Relaxed point defects in Sr4Ti3O10 (I4/mmm)

Each is one defect in a periodic cell, named by the atoms that it adds and removes. Nearby atoms may have rearranged, and its site needn't be the most stable one. Unless it was free, the lattice is the bulk crystal's, which may come from another functional.

One interstitial As atom (AsO50Sr20Ti15, charge -1), loosely relaxed in r2SCAN:
86
Lattice="7.8094 3.9047 0 3.9047 -7.8094 0 1.9523 1.9523 -14.0729" pbc="T T T"
O 5.884 -3.904 -14.052
O 7.834 -1.965 -14.052
O 7.826 1.948 -14.029
O 5.882 3.904 -14.045
O 5.948 -5.883 -12.228
Sr 7.84 -3.889 -12.189
O 5.825 -1.86 -12.177
Sr 3.915 -0.027 -12.192
Sr 7.804 0.008 -12.165
Sr 11.681 0.039 -12.196
O 9.82 1.886 -12.17
Sr 7.76 3.872 -12.179
O 9.82 -1.955 -12.14
O 5.789 1.928 -12.126
Ti 5.827 -5.868 -10.363
O 5.857 -3.881 -10.383
O 9.736 3.866 -10.37
O 7.807 -1.95 -10.313
O 7.809 1.917 -10.259
O 9.773 -3.916 -10.188
Ti 5.869 -1.998 -10.212
O 11.73 -1.954 -10.205
O 3.915 -1.943 -10.205
Ti 9.767 -1.924 -10.171
O 5.865 -0.002 -10.186
O 9.778 -0.007 -10.214
Ti 9.747 1.984 -10.193
O 3.877 1.936 -10.076
Ti 5.823 1.923 -10.146
Sr 3.849 -3.827 -8.366
Sr 7.913 -3.766 -8.388
Sr 4.038 -0.165 -8.371
Sr 7.819 0.01 -8.422
Sr 7.761 3.801 -8.366
O 9.567 -1.894 -8.258
O 5.921 -1.987 -8.235
O 5.933 1.915 -8.2
O 9.755 1.968 -8.232
As 5.977 -5.872 -7.953
O 12.135 -1.962 -7.172
O 7.847 0.025 -5.892
O 7.982 -3.829 -5.844
O 3.856 -3.567 -5.805
Sr 9.951 -1.936 -5.808
O 4.032 -0.161 -5.831
O 7.686 3.594 -5.805
Sr 5.915 -1.981 -5.718
Sr 5.832 1.907 -5.725
Sr 9.765 2.001 -5.723
Sr 5.918 -5.83 -5.337
O 3.908 -5.853 -3.977
Ti 7.847 0.006 -3.961
Ti 7.801 3.865 -3.961
O 5.904 -3.854 -3.898
Ti 3.907 -3.842 -3.942
Ti 7.895 -3.848 -3.942
O 7.885 -1.945 -3.884
O 1.987 -0.025 -3.906
Ti 3.97 -0.035 -3.92
O 5.914 -0.046 -3.891
O 9.791 0.017 -3.865
O 4.002 1.946 -3.894
O 9.802 -3.901 -3.785
O 7.829 1.915 -3.773
O 3.932 -1.932 -3.69
O 3.955 -3.982 -1.952
Sr 9.781 -1.921 -1.964
O 7.876 3.95 -1.969
Sr 5.886 -5.836 -1.895
O 7.805 -3.928 -1.939
Sr 5.892 -1.955 -1.933
Sr 1.954 -1.947 -1.942
O 7.807 -0.063 -1.94
O 3.964 0.086 -1.939
Sr 5.847 1.939 -1.944
O 1.976 -3.903 -0.053
Ti 11.707 -3.893 -0.093
O 3.942 -1.946 -0.085
O 1.984 -0.009 -0.068
Ti 3.903 -3.896 -0.03
Ti 7.813 -3.886 -0.017
O 9.797 -3.914 -0.039
O 7.84 -1.973 -0.022
Ti 3.892 0.003 -0.025
Ti 7.801 0.011 -0.033
O 7.831 1.942 -0.05

One interstitial As atom (AsO50Sr20Ti15, charge +1), loosely relaxed in r2SCAN:
86
Lattice="7.8094 3.9047 0 3.9047 -7.8094 0 1.9523 1.9523 -14.0729" pbc="T T T"
O 7.819 -1.932 -14.057
O 5.867 -3.907 -13.995
O 3.916 -1.939 -14.043
O 9.765 0.038 -13.994
O 3.908 1.971 -13.968
Sr 7.827 -3.859 -12.2
O 5.869 -1.919 -12.152
Sr 3.908 0.003 -12.186
Sr 7.788 0.034 -12.198
Sr 11.679 0.066 -12.198
Sr 7.739 3.903 -12.158
O 9.829 -1.957 -12.138
O 1.861 1.766 -12.103
O 5.946 1.946 -12.133
O 9.754 2.155 -12.08
Ti 5.801 -5.795 -10.291
O 5.863 -3.932 -10.307
Ti 5.843 -1.942 -10.257
O 7.81 -1.944 -10.266
O 9.749 0.029 -10.307
O 3.898 1.952 -10.293
O 9.632 -3.898 -10.236
O 3.952 -1.974 -10.205
Ti 9.706 -1.903 -10.223
O 5.941 -0.002 -10.245
Ti 5.778 1.955 -10.236
O 11.705 -2.032 -10.109
Ti 9.705 1.95 -10.11
O 7.83 2.09 -10.104
O 2.192 0.041 -9.77
Sr 3.884 -3.915 -8.406
Sr 7.665 -3.873 -8.426
Sr 7.841 0.025 -8.389
Sr 4.38 -0.145 -8.297
O 5.877 -5.605 -8.165
O 5.955 -2.039 -8.222
O 9.624 -1.796 -8.209
O 9.828 1.73 -8.196
O 5.764 1.835 -8.207
Sr 6.892 3.909 -8.151
As 1.742 0.316 -7.982
O 3.933 -3.867 -5.887
O 7.89 -3.886 -5.884
O 7.779 0.039 -5.862
O 4.197 -0.052 -5.81
O 7.576 3.893 -5.818
Sr 5.919 -1.96 -5.675
Sr 9.731 -1.858 -5.664
Sr 9.784 1.951 -5.732
Sr 5.919 -5.72 -5.619
Sr 5.85 1.921 -5.631
O 1.978 0.027 -4.063
Ti 3.921 -3.869 -3.955
Ti 3.926 0.005 -3.956
Ti 7.826 3.944 -3.964
O 3.932 -5.831 -3.931
O 5.883 -3.869 -3.902
Ti 7.865 -3.864 -3.927
O 3.92 -1.937 -3.851
O 7.841 -1.929 -3.91
Ti 7.813 0.043 -3.914
O 9.793 0.031 -3.916
O 3.923 1.973 -3.887
O 7.841 1.98 -3.851
O 9.77 -3.882 -3.766
O 5.903 0.028 -3.756
Sr 1.957 -1.946 -1.95
Sr 5.876 -5.808 -1.946
O 3.915 -3.943 -1.943
O 7.767 -3.848 -1.937
Sr 5.872 -1.93 -1.934
Sr 9.77 -1.909 -1.936
O 3.817 0.027 -1.94
O 7.895 -0.031 -1.934
Sr 5.85 1.973 -1.928
O 7.933 3.981 -1.946
O 9.775 -3.872 -0.075
Ti 11.712 -3.883 -0.076
O 5.865 0.021 -0.053
O 7.821 1.976 -0.101
O 7.82 -5.834 -0.006
Ti 3.903 -3.882 -0.036
Ti 7.811 -3.864 -0.03
O 3.91 -1.938 -0.029
Ti 3.886 0.023 -0.048
Ti 7.8 0.053 -0.016

One interstitial As atom (AsO50Sr20Ti15, charge +3), loosely relaxed in r2SCAN:
86
Lattice="7.8094 3.9047 0 3.9047 -7.8094 0 1.9523 1.9523 -14.0729" pbc="T T T"
O 5.852 -3.913 -14.063
Ti 9.772 1.954 -14.068
O 7.789 -1.955 -14.036
O 11.722 -1.943 -14.042
O 5.852 0.017 -14.019
O 9.746 0.022 -14.01
O 7.816 1.954 -13.965
Sr 7.773 -3.919 -12.194
Sr 7.793 -0.087 -12.219
Sr 11.727 -0.078 -12.173
Sr 3.92 -0.002 -12.189
Sr 7.845 3.928 -12.195
O 9.782 -2.062 -12.146
O 5.681 -1.991 -12.125
O 2.065 1.86 -12.086
O 5.75 2.01 -12.11
O 9.885 2.009 -12.1
O 7.783 -2.124 -10.338
O 9.764 -0.065 -10.265
Ti 5.901 1.904 -10.305
O 7.813 1.872 -10.33
Ti 9.723 1.896 -10.283
O 5.809 -3.971 -10.222
Ti 5.767 -2.064 -10.194
Ti 9.801 -2.054 -10.227
O 11.729 -2.024 -10.244
O 5.822 -0.053 -10.239
Ti 5.907 -5.905 -10.134
O 9.811 -4.004 -10.044
O 3.967 1.922 -9.966
O 9.774 3.82 -10.003
O 3.823 -2.027 -9.948
Sr 7.808 -0.403 -8.743
Sr 3.883 -4.006 -8.372
Sr 7.735 -3.879 -8.395
Sr 4.004 -0.02 -8.386
Sr 7.826 4.118 -8.381
O 9.755 -1.978 -8.255
O 5.794 -5.808 -8.181
O 5.9 -2.023 -8.233
O 6.348 1.617 -7.97
O 9.251 1.634 -7.969
As 7.801 1.621 -6.892
O 7.819 -0.036 -6.248
O 7.772 -3.886 -5.869
O 3.917 -3.822 -5.85
O 3.885 0.08 -5.87
O 7.817 4.273 -5.839
Sr 5.837 -5.776 -5.679
Sr 5.884 -1.904 -5.721
Sr 9.759 -1.861 -5.719
Sr 2.282 -1.827 -5.508
Sr 5.515 2.099 -5.524
O 7.795 -1.836 -3.996
O 5.881 0.122 -3.991
O 7.807 2.016 -4.041
Ti 7.804 3.961 -3.991
Ti 3.93 -3.889 -3.9
O 5.86 -3.824 -3.859
Ti 7.771 -3.779 -3.895
O 9.744 -3.826 -3.889
Ti 3.922 0.07 -3.865
O 9.74 0.099 -3.922
O 3.913 -5.771 -3.786
O 3.987 -1.876 -3.831
O 1.971 0.038 -3.834
Ti 7.803 0.091 -3.807
O 3.849 2.025 -3.785
O 7.738 0.05 -1.978
Sr 5.838 -5.834 -1.927
O 3.893 -3.839 -1.924
O 7.813 -3.763 -1.942
Sr 5.825 -1.951 -1.901
Sr 9.803 -1.954 -1.92
Sr 1.975 -1.91 -1.906
O 4.013 0.004 -1.931
Sr 5.848 2.039 -1.906
O 7.783 3.884 -1.941
O 7.819 -5.842 -0.07
O 1.973 0.008 -0.062
O 9.729 0.001 -0.087
Ti 3.884 -3.912 -0.014
Ti 7.812 -3.907 -0.013
Ti 0.02 -0.007 -0.043
Ti 3.918 0.013 -0.045
O 7.804 1.939 -0.006

One interstitial As atom (AsO50Sr20Ti15, charge +5), loosely relaxed in r2SCAN:
86
Lattice="7.8094 3.9047 0 3.9047 -7.8094 0 1.9523 1.9523 -14.0729" pbc="T T T"
O 5.857 -3.922 -13.985
O 11.734 -1.95 -14.036
O 9.75 0.021 -13.996
Ti 1.98 1.953 -13.981
O 7.811 1.963 -13.98
Sr 7.807 -3.864 -12.179
O 9.751 -1.968 -12.153
Sr 7.771 -0.063 -12.224
Sr 3.93 -0.012 -12.184
Sr 11.72 -0.026 -12.163
Sr 7.808 3.958 -12.214
O 5.726 -1.918 -12.11
O 2.092 1.865 -12.102
O 5.747 1.946 -12.118
O 9.859 2.028 -12.114
O 7.786 -2.013 -10.307
Ti 9.759 -1.95 -10.268
O 11.726 -1.896 -10.308
Ti 5.885 1.949 -10.327
O 7.805 1.96 -10.268
Ti 9.722 1.965 -10.314
O 5.861 -3.916 -10.223
O 9.779 -3.921 -10.17
Ti 5.785 -1.999 -10.164
O 9.73 0.021 -10.195
Ti 5.932 -5.825 -10.116
O 5.826 0.017 -10.129
O 9.792 3.887 -10.078
O 3.83 -1.984 -9.959
O 3.971 1.977 -9.927
Sr 7.809 -0.329 -8.641
Sr 7.79 4.232 -8.628
Sr 3.899 -3.958 -8.373
Sr 7.81 -3.831 -8.371
Sr 3.925 -0.017 -8.365
O 5.75 -5.806 -8.2
O 5.941 -1.989 -8.211
O 9.76 -1.942 -8.244
O 6.358 1.942 -7.925
O 9.277 1.938 -7.927
As 7.818 1.941 -7.042
O 7.82 3.398 -6.153
O 7.824 0.487 -6.149
O 7.768 -4.002 -5.867
O 3.927 -3.819 -5.864
O 3.89 -0.002 -5.834
Sr 5.91 -5.849 -5.7
Sr 5.792 -1.975 -5.706
Sr 9.767 -1.941 -5.71
Sr 2.268 -1.966 -5.425
Sr 5.538 1.963 -5.449
O 3.934 -5.928 -4.125
O 7.782 -1.885 -4.139
O 9.777 -3.874 -3.955
Ti 3.938 -3.982 -3.909
O 5.859 -3.906 -3.864
Ti 7.773 -3.827 -3.928
O 1.947 -0.028 -3.878
Ti 3.911 0.004 -3.852
O 5.877 0.02 -3.947
O 9.737 -0.036 -3.928
O 3.96 -1.966 -3.767
Ti 7.799 0.03 -3.761
O 3.85 1.966 -3.771
O 7.806 1.95 -3.799
Ti 7.808 3.877 -3.729
O 3.884 -4.048 -1.965
O 7.843 -3.765 -1.959
O 7.757 -0.114 -1.958
Sr 5.878 -5.841 -1.897
Sr 1.998 -1.977 -1.863
Sr 5.812 -1.99 -1.909
Sr 9.768 -1.958 -1.876
O 3.979 0.003 -1.924
Sr 5.816 1.993 -1.858
O 7.779 4.01 -1.949
O 1.965 -0.012 -0.073
Ti 3.904 0.001 -0.053
O 9.737 0 -0.062
O 7.805 1.945 -0.085
O 7.812 -5.843 -0.03
Ti 3.887 -3.936 0.001
O 5.841 -3.908 0.001
Ti 7.808 -3.885 -0.028
O 3.908 -1.964 -0.029
Ti 7.802 -0.005 0.001

One interstitial As atom (AsO50Sr20Ti15, charge +2, atomic moments summing to 0.7 μB), loosely relaxed in r2SCAN:
86
Lattice="7.8094 3.9047 0 3.9047 -7.8094 0 1.9523 1.9523 -14.0729" pbc="T T T"
O 5.869 -3.907 -14.003
O 3.91 -1.94 -14.05
O 7.818 -1.932 -14.048
O 9.761 0.043 -13.987
O 3.907 1.969 -13.997
Sr 7.832 -3.861 -12.227
Sr 3.923 -0.001 -12.216
Sr 7.789 0.03 -12.21
Sr 11.676 0.062 -12.221
Sr 7.742 3.903 -12.204
O 5.854 -1.941 -12.139
O 9.846 -1.941 -12.128
O 1.881 1.777 -12.098
O 5.906 1.944 -12.135
O 9.771 2.164 -12.049
Ti 5.813 -5.791 -10.312
O 5.862 -3.939 -10.259
O 7.824 -1.95 -10.273
Ti 5.866 -1.949 -10.265
O 9.773 0.035 -10.25
Ti 5.795 1.945 -10.26
O 9.633 -3.91 -10.25
O 3.952 -1.913 -10.163
Ti 9.716 -1.931 -10.228
O 5.988 -0.003 -10.237
O 3.886 1.883 -10.231
O 11.719 -2.03 -10.087
Ti 9.721 1.93 -10.141
O 7.829 2.074 -10.126
O 2.044 0.055 -9.691
Sr 3.89 -3.888 -8.389
Sr 7.712 -3.878 -8.403
Sr 7.885 0.005 -8.389
Sr 4.519 -0.136 -8.305
Sr 7.086 3.874 -8.281
O 5.985 -2.041 -8.213
O 9.654 -1.881 -8.212
O 9.814 1.814 -8.156
O 5.796 1.902 -8.199
O 5.882 -5.683 -8.086
As 1.916 0.307 -7.922
O 3.923 -3.87 -5.876
O 7.838 -3.889 -5.864
O 4.117 -0.018 -5.851
O 7.783 0.035 -5.868
O 7.593 3.91 -5.869
Sr 5.899 -1.959 -5.669
Sr 9.729 -1.892 -5.684
Sr 9.763 1.921 -5.689
Sr 5.877 -5.688 -5.556
Sr 5.834 1.956 -5.646
O 1.957 0.032 -4.053
Ti 3.907 0.014 -3.968
Ti 7.803 3.942 -3.993
O 3.909 -5.83 -3.922
Ti 3.892 -3.865 -3.945
O 5.863 -3.857 -3.873
Ti 7.846 -3.855 -3.927
O 3.897 -1.931 -3.864
O 7.825 -1.924 -3.905
Ti 7.79 0.039 -3.939
O 9.769 0.03 -3.903
O 3.903 1.976 -3.873
O 7.818 1.982 -3.869
O 9.759 -3.879 -3.798
O 5.875 0.023 -3.803
Sr 1.941 -1.937 -1.963
Sr 9.755 -1.908 -1.951
O 3.83 0.02 -1.95
O 7.909 3.971 -1.965
Sr 5.863 -5.808 -1.942
O 3.904 -3.933 -1.938
O 7.777 -3.84 -1.93
Sr 5.856 -1.925 -1.943
O 7.854 -0.02 -1.932
Sr 5.838 1.976 -1.948
O 9.779 -3.873 -0.064
Ti 11.704 -3.879 -0.106
Ti 3.878 0.025 -0.068
O 7.819 1.977 -0.085
O 7.817 -5.833 -0.004
Ti 3.894 -3.882 -0.047
Ti 7.804 -3.858 -0.038
O 3.909 -1.941 -0.017
O 5.86 0.024 -0.023
Ti 7.793 0.054 -0.044

One interstitial As atom (AsO50Sr20Ti15, charge +4, atomic moments summing to 0.8 μB), loosely relaxed in r2SCAN:
86
Lattice="7.8094 3.9047 0 3.9047 -7.8094 0 1.9523 1.9523 -14.0729" pbc="T T T"
O 7.79 -1.959 -14.06
O 5.852 -3.925 -14.025
O 11.728 -1.946 -14.045
O 9.743 0.024 -14.039
Ti 1.986 1.941 -14.014
O 7.806 1.96 -13.97
Sr 7.801 -3.868 -12.171
O 9.754 -1.951 -12.152
Sr 7.791 -0.065 -12.219
Sr 3.92 -0.016 -12.194
Sr 11.726 -0.03 -12.17
Sr 7.824 3.957 -12.214
O 5.725 -1.923 -12.115
O 2.089 1.882 -12.12
O 5.722 1.944 -12.116
O 9.872 2.004 -12.12
O 7.784 -1.995 -10.292
O 11.727 -1.912 -10.294
Ti 5.88 1.951 -10.323
O 7.8 1.96 -10.31
Ti 9.728 1.956 -10.324
O 5.857 -3.913 -10.229
O 9.766 -3.923 -10.17
Ti 5.8 -1.989 -10.153
Ti 9.761 -1.95 -10.233
O 9.742 0.025 -10.183
Ti 5.914 -5.832 -10.116
O 5.818 0.022 -10.127
O 9.795 3.885 -10.095
O 3.832 -1.977 -9.965
O 3.964 1.973 -9.932
Sr 7.808 -0.244 -8.611
Sr 7.796 4.143 -8.607
Sr 3.903 -3.955 -8.379
Sr 7.798 -3.831 -8.377
Sr 3.919 -0.018 -8.37
O 9.762 -1.947 -8.258
O 5.761 -5.804 -8.209
O 5.927 -1.998 -8.215
O 6.407 1.943 -7.869
O 9.22 1.949 -7.868
As 7.812 1.95 -6.797
O 7.832 0.126 -6.104
O 7.82 3.764 -6.116
O 7.74 -3.966 -5.869
O 3.951 -3.849 -5.863
O 3.887 0.003 -5.841
Sr 5.848 -5.868 -5.702
Sr 5.853 -1.953 -5.71
Sr 9.763 -1.942 -5.724
Sr 2.35 -1.967 -5.467
Sr 5.457 1.971 -5.502
O 3.92 -5.908 -4.037
O 7.791 -1.905 -4.04
O 7.811 1.948 -3.958
Ti 3.946 -3.971 -3.898
O 9.753 -3.898 -3.946
Ti 7.767 -3.836 -3.912
O 1.956 -0.044 -3.865
O 5.871 0.042 -3.94
Ti 7.809 0.039 -3.861
O 9.759 -0.012 -3.907
O 5.857 -3.905 -3.845
O 3.99 -1.957 -3.763
Ti 3.913 0.005 -3.837
O 3.824 1.958 -3.772
Ti 7.801 3.868 -3.818
O 3.891 -4.016 -1.952
O 7.755 -0.023 -1.988
O 7.767 3.924 -1.99
Sr 5.866 -5.853 -1.906
O 7.836 -3.8 -1.95
Sr 1.984 -1.975 -1.89
Sr 5.839 -1.979 -1.915
Sr 9.773 -1.967 -1.911
O 3.987 0.006 -1.917
Sr 5.834 1.99 -1.883
O 1.961 -0.007 -0.093
O 9.736 0 -0.072
O 7.799 1.944 -0.055
O 7.809 -5.846 -0.015
Ti 3.896 -3.932 -0.001
Ti 7.819 -3.901 -0.02
O 3.902 -1.959 -0.022
Ti 3.918 -0.006 -0.046
Ti 7.816 -0.013 -0.046
